Relaxed crystal structures

Cu2MoO4 (R-3), relaxed in r2SCAN+U:
{"group": "R-3", "cell": {"a": 14.867, "c": 9.621}, "sites": [["Mo", "18f", 0.193, 0.9778, 0.7505], ["Cu", "18f", 0.1918, 0.9791, 0.4123], ["Cu", "18f", 0.1937, 0.9722, 0.0864], ["O", "18f", 0.1967, 0.1001, 0.7523], ["O", "18f", 0.3227, 1.0004, 0.7476], ["O", "18f", 0.1266, 0.9054, 0.9021], ["O", "18f", 0.1264, 0.9094, 0.5966]]}

CuReO4 (P3121), relaxed in r2SCAN+U:
{"group": "P3_121", "cell": {"a": 5.406, "c": 12.029}, "sites": [["Cu", "3a", 0.4254, 0, "1/3"], ["Re", "3b", 0.414, 0, "5/6"], ["O", "6c", 0.4482, 0.3502, 0.3886], ["O", "6c", 0.3718, 0.2849, 0.8738]]}

CuTcO4 (P3121), relaxed in r2SCAN+U:
{"group": "P3_121", "cell": {"a": 5.365, "c": 11.953}, "sites": [["Cu", "3a", 0.4327, 0, "1/3"], ["Tc", "3b", 0.42, 0, "5/6"], ["O", "6c", 0.4411, 0.3439, 0.3885], ["O", "6c", 0.3782, 0.286, 0.8734]]}

CuTcO4 (P3121), relaxed in r2SCANh:
{"group": "P3_121", "cell": {"a": 5.361, "c": 11.943}, "sites": [["Cu", "3a", 0.4343, 0, "1/3"], ["Tc", "3b", 0.4231, 0, "5/6"], ["O", "6c", 0.442, 0.3384, 0.3896], ["O", "6c", 0.381, 0.2833, 0.8756]]}

BiCuO2 (C2/c), relaxed in r2SCAN+U:
{"group": "C2/c", "cell": {"a": 5.99, "b": 8.039, "c": 5.705, "beta": 93.17}, "sites": [["Bi", "4e", 0, 0.3744, 0.25], ["Cu", "4a", 0, 0, 0], ["O", "8f", 0.2039, 0.4493, 0.9391]]}

Cu2WO4 (R-3), relaxed in r2SCAN:
{"group": "R-3", "cell": {"a": 14.626, "c": 9.314}, "sites": [["W", "18f", 0.1907, 0.9466, 0.7505], ["Cu", "18f", 0.1773, 0.96, 0.3862], ["Cu", "18f", 0.1879, 0.9375, 0.1239], ["O", "18f", 0.1821, 0.0654, 0.7605], ["O", "18f", 0.3319, 0.0012, 0.7419], ["O", "18f", 0.1295, 0.8765, 0.9168], ["O", "18f", 0.1219, 0.891, 0.5831]]}

CuHg3O4 (C2/c), relaxed in r2SCAN+U:
{"group": "I2/a", "cell": {"a": 7.09, "b": 9.802, "c": 6.686, "beta": 82.2}, "sites": [["Cu", "4a", 0, 0, 0], ["Hg", "4b", 0, 0.5, 0], ["Hg", "4d", 0.25, 0.25, 0.25], ["Hg", "4c", 0.25, 0.75, 0.25], ["O", "8f", -0.0164, 0.1932, 0.0558], ["O", "8f", -0.15, -0.0398, 0.265]]}

CuHg3O4 (P-4), relaxed in r2SCAN+U:
{"group": "P-4", "cell": {"a": 6.654, "c": 10.572}, "sites": [["Cu", "4h", 0.0145, 0.7654, 0.8907], ["Hg", "4h", 0.4882, 0.2437, 0.3592], ["Hg", "4h", 0.0139, 0.7565, 0.3542], ["Hg", "4h", 0.4846, 0.2398, 0.891], ["O", "4h", 0.0798, 0.7731, 0.0747], ["O", "4h", 0.9256, 0.7471, 0.704], ["O", "4h", 0.595, 0.2257, 0.586], ["O", "4h", 0.3915, 0.2556, 0.1395]]}

CuHg3O4 (P21/c), relaxed in r2SCAN+U:
{"group": "P2_1/c", "cell": {"a": 11.114, "b": 3.604, "c": 5.846, "beta": 85.14}, "sites": [["Cu", "2a", 0, 0, 0], ["Hg", "2d", 0.5, 0, 0.5], ["Hg", "4e", 0.2296, 0.9646, 0.3123], ["O", "4e", 0.0903, 0.2813, 0.2249], ["O", "4e", 0.368, 0.6444, 0.4082]]}

CuHg3O4 (C2/c), relaxed in r2SCAN+U:
{"group": "C2/c", "cell": {"a": 23.081, "b": 3.631, "c": 5.932, "beta": 87.62}, "sites": [["Cu", "4a", 0, 0, 0], ["Hg", "4d", 0.25, 0.25, 0.5], ["Hg", "8f", 0.1211, 0.2907, 0.2967], ["O", "8f", 0.0545, 0.9466, 0.2416], ["O", "8f", 0.1877, 0.6107, 0.3958]]}
